Relaxed structures: GaAs/AlAs on GaAs0.75P0.25(110)

Each layer is strained to the substrate's lattice, and an alloy is one quasirandom cell.

Bulk AlAs, strained in its (110) plane (AlAs), relaxed in r2SCAN+rVV10:
{"group": "Imm2", "cell": {"a": 3.958, "b": 4.036, "c": 5.597}, "sites": [["Al", "2a", 0, 0, 0.0015], ["As", "2b", 0, 0.5, 0.2485]]}

A superlattice of the two layers (8 Al, 16 As and 8 Ga atoms), relaxed in r2SCAN:
32
Lattice="3.9577 0 0 0 5.597 0 0 0 32.2131" pbc="T T T"
Ga 0 0.008 1
As 1.979 4.191 0.995
As 0 1.399 3.007
Ga 1.979 2.81 3.009
Ga 0 0.012 5.017
As 1.979 4.197 5.017
As 0 1.4 7.027
Ga 1.979 2.812 7.027
Ga 0 0.014 9.037
As 1.979 4.198 9.038
As 0 1.4 11.048
Ga 1.979 2.813 11.049
Ga 0 0.014 13.059
As 1.979 4.199 13.06
As 0 1.394 15.073
Ga 1.979 2.809 15.068
Al 0 0.005 17.084
As 1.979 4.19 17.087
As 0 1.386 19.102
Al 1.979 2.801 19.1
Al 0 0.002 21.117
As 1.979 4.183 21.117
As 0 1.384 23.134
Al 1.979 2.8 23.133
As 1.979 4.182 25.15
Al 0 0.001 25.15
As 0 1.384 27.166
Al 1.979 2.8 27.166
Al 0 0.001 29.183
As 1.979 4.183 29.181
As 0 1.39 31.196
Al 1.979 2.801 31.198
